Relaxed structures: amorphous Al0.5Sc0.5O1.29N0.14 on 4H-SiC

The learned potential PET-MAD made the insulator by melting and quenching. DFT then relaxed each cell, the stacks only partly.

A periodic stack with two interfaces, and hydrogen caps where the channel is cut (Al23C120H24N8O69Sc23Si120), relaxed in r2SCAN:
387
Lattice="9.2284 5.328 0 -9.2284 5.328 0 0 0 45.1068" pbc="T T T"
Si 6.141 5.324 0.03
Si 3.055 5.363 0.046
Si -6.166 5.334 0.314
C -0.015 7.127 0.546
C -3.089 1.788 0.599
C -0.019 1.781 0.601
C 3.05 1.798 0.585
C -4.619 4.445 0.616
C 1.517 4.445 0.591
C -1.558 4.451 0.626
C 4.585 4.462 0.642
C -3.099 7.125 0.602
C 1.502 9.779 0.57
C 7.676 4.443 0.657
C 3.056 7.115 0.673
Si -0.008 1.779 2.495
Si 3.071 1.785 2.534
Si -4.609 4.437 2.542
Si -1.537 4.443 2.503
Si 1.529 4.441 2.495
Si 4.613 4.445 2.518
Si 7.687 4.44 2.519
Si -3.073 7.111 2.496
Si -0.002 7.104 2.471
Si 3.072 7.099 2.524
Si 6.151 7.103 2.496
Si 1.525 9.765 2.529
C -1.538 0.888 3.142
C 1.538 0.888 3.142
C -6.152 3.552 3.142
C -3.076 3.552 3.142
C 0 3.552 3.142
C 3.076 3.552 3.142
C 6.152 3.552 3.142
C -4.614 6.216 3.142
C -1.538 6.216 3.142
C 1.538 6.216 3.142
C 4.614 6.216 3.142
C 0 8.88 3.142
Si -1.538 0.888 5.036
Si 1.538 0.888 5.036
Si -6.152 3.552 5.036
Si -3.076 3.552 5.036
Si 0 3.552 5.036
Si 3.076 3.552 5.036
Si 6.152 3.552 5.036
Si -4.614 6.216 5.036
Si -1.538 6.216 5.036
Si 1.538 6.216 5.036
Si 4.614 6.216 5.036
Si 0 8.88 5.036
C -3.076 1.776 5.666
C 0 1.776 5.666
C 3.076 1.776 5.666
C -7.69 4.44 5.666
C -4.614 4.44 5.666
C -1.538 4.44 5.666
C 1.538 4.44 5.666
C 4.614 4.44 5.666
C 7.69 4.44 5.666
C -3.076 7.104 5.666
C 0 7.104 5.666
C 3.076 7.104 5.666
Si -3.076 1.776 7.554
Si 0 1.776 7.554
Si 3.076 1.776 7.554
Si -7.69 4.44 7.554
Si -4.614 4.44 7.554
Si -1.538 4.44 7.554
Si 1.538 4.44 7.554
Si 4.614 4.44 7.554
Si 7.69 4.44 7.554
Si -3.076 7.104 7.554
Si 0 7.104 7.554
Si 3.076 7.104 7.554
C 0 0 8.178
C -4.614 2.664 8.178
C -1.538 2.664 8.178
C 1.538 2.664 8.178
C 4.614 2.664 8.178
C -6.152 5.328 8.178
C -3.076 5.328 8.178
C 0 5.328 8.178
C 3.076 5.328 8.178
C 6.152 5.328 8.178
C -1.538 7.992 8.178
C 1.538 7.992 8.178
Si 0 0 10.071
Si -4.614 2.664 10.071
Si -1.538 2.664 10.071
Si 1.538 2.664 10.071
Si 4.614 2.664 10.071
Si -6.152 5.328 10.071
Si -3.076 5.328 10.071
Si 0 5.328 10.071
Si 3.076 5.328 10.071
Si 6.152 5.328 10.071
Si -1.538 7.992 10.071
Si 1.538 7.992 10.071
C -3.076 1.776 10.702
C 0 1.776 10.702
C 3.076 1.776 10.702
C -7.69 4.44 10.702
C -4.614 4.44 10.702
C -1.538 4.44 10.702
C 1.538 4.44 10.702
C 4.614 4.44 10.702
C 7.69 4.44 10.702
C -3.076 7.104 10.702
C 0 7.104 10.702
C 3.076 7.104 10.702
H -3.076 1.776 11.772
H 0 1.776 11.772
H 3.076 1.776 11.772
H -7.69 4.44 11.772
H -4.614 4.44 11.772
H -1.538 4.44 11.772
H 1.538 4.44 11.772
H 4.614 4.44 11.772
H 7.69 4.44 11.772
H -3.076 7.104 11.772
H 0 7.104 11.772
H 3.076 7.104 11.772
H -3.076 1.776 15.632
H 0 1.776 15.632
H 3.076 1.776 15.632
H -7.69 4.44 15.632
H -4.614 4.44 15.632
H -1.538 4.44 15.632
H 1.538 4.44 15.632
H 4.614 4.44 15.632
H 7.69 4.44 15.632
H -3.076 7.104 15.632
H 0 7.104 15.632
H 3.076 7.104 15.632
C -3.076 1.776 16.702
C 0 1.776 16.702
C 3.076 1.776 16.702
C -7.69 4.44 16.702
C -4.614 4.44 16.702
C -1.538 4.44 16.702
C 1.538 4.44 16.702
C 4.614 4.44 16.702
C 7.69 4.44 16.702
C -3.076 7.104 16.702
C 0 7.104 16.702
C 3.076 7.104 16.702
Si 0 0 17.333
Si -4.614 2.664 17.333
Si -1.538 2.664 17.333
Si 1.538 2.664 17.333
Si 4.614 2.664 17.333
Si -6.152 5.328 17.333
Si -3.076 5.328 17.333
Si 0 5.328 17.333
Si 3.076 5.328 17.333
Si 6.152 5.328 17.333
Si -1.538 7.992 17.333
Si 1.538 7.992 17.333
C 0 0 19.227
C -4.614 2.664 19.227
C -1.538 2.664 19.227
C 1.538 2.664 19.227
C 4.614 2.664 19.227
C -6.152 5.328 19.227
C -3.076 5.328 19.227
C 0 5.328 19.227
C 3.076 5.328 19.227
C 6.152 5.328 19.227
C -1.538 7.992 19.227
C 1.538 7.992 19.227
Si -3.076 1.776 19.85
Si 0 1.776 19.85
Si 3.076 1.776 19.85
Si -7.69 4.44 19.85
Si -4.614 4.44 19.85
Si -1.538 4.44 19.85
Si 1.538 4.44 19.85
Si 4.614 4.44 19.85
Si 7.69 4.44 19.85
Si -3.076 7.104 19.85
Si 0 7.104 19.85
Si 3.076 7.104 19.85
C -3.076 1.776 21.738
C 0 1.776 21.738
C 3.076 1.776 21.738
C -7.69 4.44 21.738
C -4.614 4.44 21.738
C -1.538 4.44 21.738
C 1.538 4.44 21.738
C 4.614 4.44 21.738
C 7.69 4.44 21.738
C -3.076 7.104 21.738
C 0 7.104 21.738
C 3.076 7.104 21.738
Si -1.538 0.888 22.369
Si 1.538 0.888 22.369
Si -6.152 3.552 22.369
Si -3.076 3.552 22.369
Si 0 3.552 22.369
Si 3.076 3.552 22.369
Si 6.152 3.552 22.369
Si -4.614 6.216 22.369
Si -1.538 6.216 22.369
Si 1.538 6.216 22.369
Si 4.614 6.216 22.369
Si 0 8.88 22.369
C -1.538 0.888 24.262
C 1.538 0.888 24.262
C -6.152 3.552 24.262
C -3.076 3.552 24.262
C 0 3.552 24.262
C 3.076 3.552 24.262
C 6.152 3.552 24.262
C -4.614 6.216 24.262
C -1.538 6.216 24.262
C 1.538 6.216 24.262
C 4.614 6.216 24.262
C 0 8.88 24.262
Si -3.072 1.777 24.894
Si -0.001 1.78 24.906
Si -4.614 4.428 24.906
Si -1.535 4.439 24.912
Si 1.543 4.441 24.901
Si 4.625 4.434 24.883
Si -6.152 7.099 24.886
Si -3.074 7.103 24.89
Si -0.001 7.1 24.907
Si 3.083 7.099 24.9
Si -1.53 9.765 24.886
Si 1.538 9.759 24.917
C -3.049 1.762 26.77
C 0.01 1.786 26.814
C -4.603 4.402 26.796
C -1.522 4.434 26.826
C 1.568 4.436 26.808
C 4.663 4.416 26.765
C -6.145 7.085 26.765
C -3.064 7.097 26.759
C 0.001 7.09 26.797
C 3.103 7.075 26.782
C 1.548 9.738 26.85
C -1.501 9.753 26.76
Si -1.549 2.661 27.442
Si 1.567 2.658 27.404
Si -6.125 5.308 27.389
Si -3.075 5.333 27.402
Si 0.018 5.332 27.441
Si 3.142 5.302 27.374
Si 6.215 5.307 27.354
Si 1.554 7.92 27.441
Si -4.592 7.964 27.386
Si -1.54 7.986 27.431
Si 0.001 10.653 27.421
Si 4.642 7.935 27.482
O 3.356 5.189 29.038
O -3.183 5.377 29.016
O 6.305 5.36 29.011
O -4.71 7.888 29.024
O -1.619 8.061 29.022
O -0.065 0.152 29.061
O -1.613 2.662 29.136
O 1.643 2.688 29.085
O 0.105 5.327 29.088
O -6.089 5.361 29.071
O 1.635 7.72 29.063
N 4.708 7.758 29.193
Al 4.859 5.976 29.975
Al -4.465 6.214 30.031
Al 3.111 3.638 30.153
Al 7.746 5.964 30.179
Al -3.134 3.252 30.332
Sc -7.589 6.21 30.332
Al 1.235 6.298 30.273
Sc 3.216 8.752 30.371
Sc -0.04 3.648 30.466
Al -1.652 8.053 30.734
O 3.415 1.981 31.073
N -4.398 4.514 31.133
N 1.643 4.531 31.11
O 6.21 6.748 31.07
O -0.077 1.537 31.178
O 4.526 4.562 31.223
O -0.146 7.24 31.216
O -3.115 7.04 31.307
O -7.756 4.481 31.373
O 7.68 4.475 31.372
N 2.523 7.162 31.516
O -1.82 3.973 31.6
Al 1.111 8.167 32.078
Al -3.17 5.272 32.219
Al 4.601 2.666 32.37
Sc 2.749 5.422 32.695
Sc 0.049 0.03 32.827
Sc 6.128 5.419 32.763
O -4.503 6.414 33.357
O -1.511 1.226 33.491
O 3.439 3.532 33.456
O -3.227 8.595 33.552
O 0.422 8.742 33.582
O -7.51 6.111 33.715
O 4.566 6.18 33.716
Sc -1.358 3.261 33.809
O -2.396 5.188 33.848
O 1.263 6.074 34.206
Al -5.861 5.997 34.394
Al -2.778 6.94 34.387
O 0.543 3.354 34.667
Al 0.394 7.515 34.875
Al 1.138 1.752 35.108
Sc 4.472 3.506 35.169
O -1.288 7.231 35.303
Al 1.453 4.794 35.441
Al 4.48 6.206 35.48
O -5.419 4.807 35.579
O 2.827 1.953 35.672
O -1.947 3.096 35.796
O 3.198 4.989 35.788
O 0.045 0.603 35.863
O 5.864 5.205 35.943
O -3.764 7.109 35.874
Sc -3.693 4.127 36.316
O 4.542 7.674 36.396
N 1.112 8.104 36.478
Sc 7.295 6.245 36.949
Al 0.538 9.862 36.878
N 0.585 4.994 37.011
Al -0.89 3.96 37.073
Sc -2.157 7.144 37.313
Sc -5.627 6.318 37.407
Sc 2.984 8.561 37.422
O -2.221 5.04 37.596
O -7.24 5.014 37.738
Al 0.883 6.649 37.682
O -0.984 9.92 37.793
O -0.542 2.485 37.981
O -4.705 4.456 38.129
N -3.771 7.114 38.499
O 2.431 6.831 38.622
O 2.721 2.337 38.665
O -0.465 7.107 38.745
O 6.549 6.352 38.952
Sc 0.899 2.721 39.281
Sc -3.428 5.286 39.478
Sc 8.208 5.289 39.682
Sc 4.329 2.659 39.847
Al 2.91 6.051 40.116
O 0.514 1.1 40.357
Al 6.015 7.088 40.494
O -2.88 3.496 40.66
O 2.97 4.295 40.737
Sc -0.274 7.255 40.677
O -4.589 6.33 40.926
O -1.849 6.096 41.103
N 4.31 6.629 41.135
O -0.699 9.132 41.055
O 0.049 3.591 41.157
O 5.831 3.559 41.236
O 1.601 6.472 41.295
O 7.31 6.103 41.441
Sc -1.78 4.321 42.093
Sc -0.1 1.685 42.154
Sc 1.433 4.517 42.233
Sc 4.639 4.75 42.183
Sc -3.34 7.055 42.252
Al 7.569 4.46 42.439
Al 3.125 7.231 42.552
O -1.486 2.733 43.439
O 1.436 2.685 43.394
O -0.066 5.245 43.418
O 8.979 5.321 43.438
O 1.769 8.008 43.435
O -1.693 8.174 43.413
O 4.525 2.802 43.462
O 6.173 5.157 43.515
O -3.057 5.354 43.472
O 3.042 5.471 43.47
O 4.448 7.969 43.496
Si 1.489 2.674 45.037
Si -0.038 5.337 45.047
Si -1.568 8.027 45.048
Si 1.559 7.986 45.029
Si -1.558 2.684 45.066
Si 4.596 2.709 45.076
Si -3.074 5.349 45.096
Si 9.157 5.342 45.076
Si 4.579 7.977 45.086

A periodic stack with two interfaces, and hydrogen caps where the channel is cut (Al23C120H24N8O69Sc23Si120), relaxed in r2SCAN:
387
Lattice="9.2284 5.328 0 -9.2284 5.328 0 0 0 45.1599" pbc="T T T"
Si 1.565 2.674 0.018
Si 4.601 2.664 0.018
Si -6.135 5.361 0.01
Si -1.536 8.003 0.017
Si 1.536 7.972 0.017
Si 0.023 5.383 0.101
C -3.041 1.797 0.513
C 0.003 1.8 0.585
C -7.684 4.447 0.583
C -4.606 4.444 0.587
C 4.625 4.448 0.624
C -1.524 4.47 0.646
C 1.554 4.454 0.608
C 7.705 4.455 0.617
C -3.079 7.114 0.604
C 3.087 7.117 0.614
C 3.08 1.789 0.673
C 0.002 7.136 0.688
Si -3.067 1.78 2.47
Si -0.004 1.78 2.502
Si 3.078 1.778 2.534
Si -7.69 4.439 2.501
Si -4.613 4.439 2.493
Si -1.539 4.441 2.523
Si 1.545 4.44 2.513
Si 4.617 4.441 2.507
Si 7.693 4.442 2.51
Si -3.078 7.104 2.506
Si 0 7.111 2.545
Si 3.079 7.106 2.502
C -1.538 0.888 3.142
C 1.538 0.888 3.142
C -6.152 3.552 3.142
C -3.076 3.552 3.142
C 0 3.552 3.142
C 3.076 3.552 3.142
C 6.152 3.552 3.142
C -4.614 6.216 3.142
C -1.538 6.216 3.142
C 1.538 6.216 3.142
C 4.614 6.216 3.142
C 0 8.88 3.142
Si -1.538 0.888 5.036
Si 1.538 0.888 5.036
Si -6.152 3.552 5.036
Si -3.076 3.552 5.036
Si 0 3.552 5.036
Si 3.076 3.552 5.036
Si 6.152 3.552 5.036
Si -4.614 6.216 5.036
Si -1.538 6.216 5.036
Si 1.538 6.216 5.036
Si 4.614 6.216 5.036
Si 0 8.88 5.036
C -3.076 1.776 5.666
C 0 1.776 5.666
C 3.076 1.776 5.666
C -7.69 4.44 5.666
C -4.614 4.44 5.666
C -1.538 4.44 5.666
C 1.538 4.44 5.666
C 4.614 4.44 5.666
C 7.69 4.44 5.666
C -3.076 7.104 5.666
C 0 7.104 5.666
C 3.076 7.104 5.666
Si -3.076 1.776 7.554
Si 0 1.776 7.554
Si 3.076 1.776 7.554
Si -7.69 4.44 7.554
Si -4.614 4.44 7.554
Si -1.538 4.44 7.554
Si 1.538 4.44 7.554
Si 4.614 4.44 7.554
Si 7.69 4.44 7.554
Si -3.076 7.104 7.554
Si 0 7.104 7.554
Si 3.076 7.104 7.554
C 0 0 8.178
C -4.614 2.664 8.178
C -1.538 2.664 8.178
C 1.538 2.664 8.178
C 4.614 2.664 8.178
C -6.152 5.328 8.178
C -3.076 5.328 8.178
C 0 5.328 8.178
C 3.076 5.328 8.178
C 6.152 5.328 8.178
C -1.538 7.992 8.178
C 1.538 7.992 8.178
Si 0 0 10.071
Si -4.614 2.664 10.071
Si -1.538 2.664 10.071
Si 1.538 2.664 10.071
Si 4.614 2.664 10.071
Si -6.152 5.328 10.071
Si -3.076 5.328 10.071
Si 0 5.328 10.071
Si 3.076 5.328 10.071
Si 6.152 5.328 10.071
Si -1.538 7.992 10.071
Si 1.538 7.992 10.071
C -3.076 1.776 10.702
C 0 1.776 10.702
C 3.076 1.776 10.702
C -7.69 4.44 10.702
C -4.614 4.44 10.702
C -1.538 4.44 10.702
C 1.538 4.44 10.702
C 4.614 4.44 10.702
C 7.69 4.44 10.702
C -3.076 7.104 10.702
C 0 7.104 10.702
C 3.076 7.104 10.702
H -3.076 1.776 11.772
H 0 1.776 11.772
H 3.076 1.776 11.772
H -7.69 4.44 11.772
H -4.614 4.44 11.772
H -1.538 4.44 11.772
H 1.538 4.44 11.772
H 4.614 4.44 11.772
H 7.69 4.44 11.772
H -3.076 7.104 11.772
H 0 7.104 11.772
H 3.076 7.104 11.772
H -3.076 1.776 15.632
H 0 1.776 15.632
H 3.076 1.776 15.632
H -7.69 4.44 15.632
H -4.614 4.44 15.632
H -1.538 4.44 15.632
H 1.538 4.44 15.632
H 4.614 4.44 15.632
H 7.69 4.44 15.632
H -3.076 7.104 15.632
H 0 7.104 15.632
H 3.076 7.104 15.632
C -3.076 1.776 16.702
C 0 1.776 16.702
C 3.076 1.776 16.702
C -7.69 4.44 16.702
C -4.614 4.44 16.702
C -1.538 4.44 16.702
C 1.538 4.44 16.702
C 4.614 4.44 16.702
C 7.69 4.44 16.702
C -3.076 7.104 16.702
C 0 7.104 16.702
C 3.076 7.104 16.702
Si 0 0 17.333
Si -4.614 2.664 17.333
Si -1.538 2.664 17.333
Si 1.538 2.664 17.333
Si 4.614 2.664 17.333
Si -6.152 5.328 17.333
Si -3.076 5.328 17.333
Si 0 5.328 17.333
Si 3.076 5.328 17.333
Si 6.152 5.328 17.333
Si -1.538 7.992 17.333
Si 1.538 7.992 17.333
C 0 0 19.227
C -4.614 2.664 19.227
C -1.538 2.664 19.227
C 1.538 2.664 19.227
C 4.614 2.664 19.227
C -6.152 5.328 19.227
C -3.076 5.328 19.227
C 0 5.328 19.227
C 3.076 5.328 19.227
C 6.152 5.328 19.227
C -1.538 7.992 19.227
C 1.538 7.992 19.227
Si -3.076 1.776 19.85
Si 0 1.776 19.85
Si 3.076 1.776 19.85
Si -7.69 4.44 19.85
Si -4.614 4.44 19.85
Si -1.538 4.44 19.85
Si 1.538 4.44 19.85
Si 4.614 4.44 19.85
Si 7.69 4.44 19.85
Si -3.076 7.104 19.85
Si 0 7.104 19.85
Si 3.076 7.104 19.85
C -3.076 1.776 21.738
C 0 1.776 21.738
C 3.076 1.776 21.738
C -7.69 4.44 21.738
C -4.614 4.44 21.738
C -1.538 4.44 21.738
C 1.538 4.44 21.738
C 4.614 4.44 21.738
C 7.69 4.44 21.738
C -3.076 7.104 21.738
C 0 7.104 21.738
C 3.076 7.104 21.738
Si -1.538 0.888 22.369
Si 1.538 0.888 22.369
Si -6.152 3.552 22.369
Si -3.076 3.552 22.369
Si 0 3.552 22.369
Si 3.076 3.552 22.369
Si 6.152 3.552 22.369
Si -4.614 6.216 22.369
Si -1.538 6.216 22.369
Si 1.538 6.216 22.369
Si 4.614 6.216 22.369
Si 0 8.88 22.369
C -1.538 0.888 24.262
C 1.538 0.888 24.262
C -6.152 3.552 24.262
C -3.076 3.552 24.262
C 0 3.552 24.262
C 3.076 3.552 24.262
C 6.152 3.552 24.262
C -4.614 6.216 24.262
C -1.538 6.216 24.262
C 1.538 6.216 24.262
C 4.614 6.216 24.262
C 0 8.88 24.262
Si 0.003 1.775 24.894
Si -7.689 4.441 24.895
Si -4.614 4.436 24.901
Si -1.539 4.434 24.918
Si 1.526 4.432 24.89
Si 4.615 4.436 24.885
Si 7.685 4.453 24.921
Si -6.149 7.097 24.883
Si -3.072 7.098 24.9
Si -0.006 7.101 24.884
Si 3.074 7.097 24.882
Si 6.148 7.091 24.912
C 0.013 1.773 26.77
C -4.624 4.414 26.801
C -1.546 4.41 26.844
C 1.499 4.413 26.78
C 4.596 4.409 26.767
C 7.677 4.47 26.849
C -6.14 7.074 26.75
C -3.061 7.08 26.805
C -0.02 7.097 26.759
C 3.057 7.07 26.774
C 6.128 7.068 26.802
C 1.54 9.757 26.799
Si 3.036 5.272 27.321
Si 1.52 7.966 27.349
Si 0.025 0.033 27.419
Si -1.544 2.601 27.428
Si 1.564 2.631 27.423
Si -6.146 5.316 27.417
Si -3.089 5.289 27.437
Si -0.016 5.331 27.44
Si -4.614 7.953 27.371
Si -1.533 8.011 27.405
Si 4.594 7.959 27.417
Si 6.084 5.302 27.527
O -1.561 2.41 29.024
O 1.732 2.531 29.021
O 2.975 5.126 28.997
O 1.464 7.919 29.007
O 4.506 7.888 29.035
O -4.583 7.991 29.027
O 0.204 0.122 29.09
O -3.17 5.298 29.096
O -6.107 5.389 29.084
O 0.015 5.494 29.085
O -1.457 8.126 29.053
N 5.803 5.206 29.285
Al 4.248 4.189 29.839
Al 5.107 6.722 30.147
Al 1.717 1.228 30.223
Al -4.632 5.692 30.16
Sc 0.281 9.017 30.24
Sc 1.785 6.292 30.26
Al -1.257 1.433 30.425
Sc -1.474 5.837 30.54
Sc -2.572 8.831 30.678
O 0.283 2.08 31.104
O -2.863 1.939 31.246
O 3.732 6.158 31.21
O -5.935 6.65 31.186
O -3.362 6.659 31.166
O 7.993 5.094 31.267
O -4.755 4.199 31.441
O -0.978 7.742 31.406
O -7.865 5.09 31.465
O 1.728 7.959 31.602
N 4.774 3.78 31.659
O 0.497 5.573 31.653
O -1.701 4.303 31.852
Al -6.475 4.057 32.01
Al -3.209 3.462 32.071
Al -4.678 7.352 32.166
Sc 0.289 3.666 32.429
Al 3.823 5.027 32.599
Al 9.155 5.367 32.656
Sc 0.277 7.263 32.904
O 2.292 4.178 33.047
O -0.318 1.561 33.522
O -6.475 4.192 33.742
O -3.272 3.025 33.805
O -4.531 6.652 33.804
N -0.114 9.238 33.798
O 4.076 5.834 34.248
O -0.186 4.153 34.52
Sc -1.419 2.486 34.744
O 1.139 6.826 34.721
O -1.68 7.026 34.827
Al 5.071 7.223 34.861
Sc 2.205 4.789 34.957
Al -3.44 7.271 35.029
O 6.078 3.669 35.096
Sc -5.384 5.118 35.077
Al -1.389 8.875 35.074
Sc 1.36 8.896 35.223
O -5.188 3.061 35.775
Sc -0.456 5.69 35.822
N 6.539 6.478 35.786
O 3.455 3.514 36.001
O -7.051 5.351 36.101
Sc 5 4.821 36.434
O -4.26 6.439 36.419
N -0.553 9.439 36.649
O 1.239 5.065 36.693
Al 7.764 5.759 37.01
Al 3.996 2.397 37.317
O -1.525 5.357 37.444
Al 3.565 7.943 37.435
O -0.162 1.584 37.487
Al -7.856 6.017 37.53
O 1.718 7.712 37.552
N 3.913 6.173 37.766
Al 2.101 5.917 37.924
N 5.131 3.564 38.185
Sc -3.305 4.849 38.234
Al 0.27 8.673 38.189
O 2.604 1.797 38.289
O -5.106 3.991 38.298
O 6.869 5.908 38.545
O -7.987 4.763 38.781
O -0.826 7.505 38.991
O 1.459 5.109 39.342
O -2.068 3.808 39.448
Sc 5.158 5.353 39.364
Sc -1.213 2.017 39.46
Sc -0.587 5.366 39.476
O -3.967 6.181 39.497
Sc -2.859 7.855 39.491
Sc -6.066 5.064 39.779
Sc 2.068 3.182 39.861
O 0.254 3.021 40.535
O 6.102 3.943 40.883
O -1.241 0.899 41.141
N -6.105 3.602 41.081
O 4.429 6.152 41.097
O 3.329 3.136 41.315
O -7.246 6.257 41.341
O -0.972 5.88 41.424
O -0.004 8.654 41.524
Al 3.972 7.614 41.909
Sc 7.663 4.471 42.13
Sc 0.117 1.851 42.221
Sc 1.68 9.62 42.284
Sc 4.504 4.47 42.357
Al 3.037 1.824 42.617
Al -0.136 7.2 42.583
Al -1.452 4.791 42.781
O -1.246 3.052 43.401
O -0.02 0.076 43.462
O 1.628 2.559 43.526
O 4.428 2.62 43.532
O 6.175 5.094 43.489
O -2.935 5.271 43.513
O 3.168 5.356 43.512
O -6.199 5.518 43.535
O 1.393 7.89 43.522
O 4.59 7.949 43.467
O -1.445 8.007 43.534
O -0.062 5.571 43.614
Si 0.002 0.019 45.139
Si -4.614 2.667 45.08
Si -1.493 2.744 45.091
Si -3.071 5.338 45.132
Si 3.097 5.35 45.125
Si 6.164 5.308 45.123
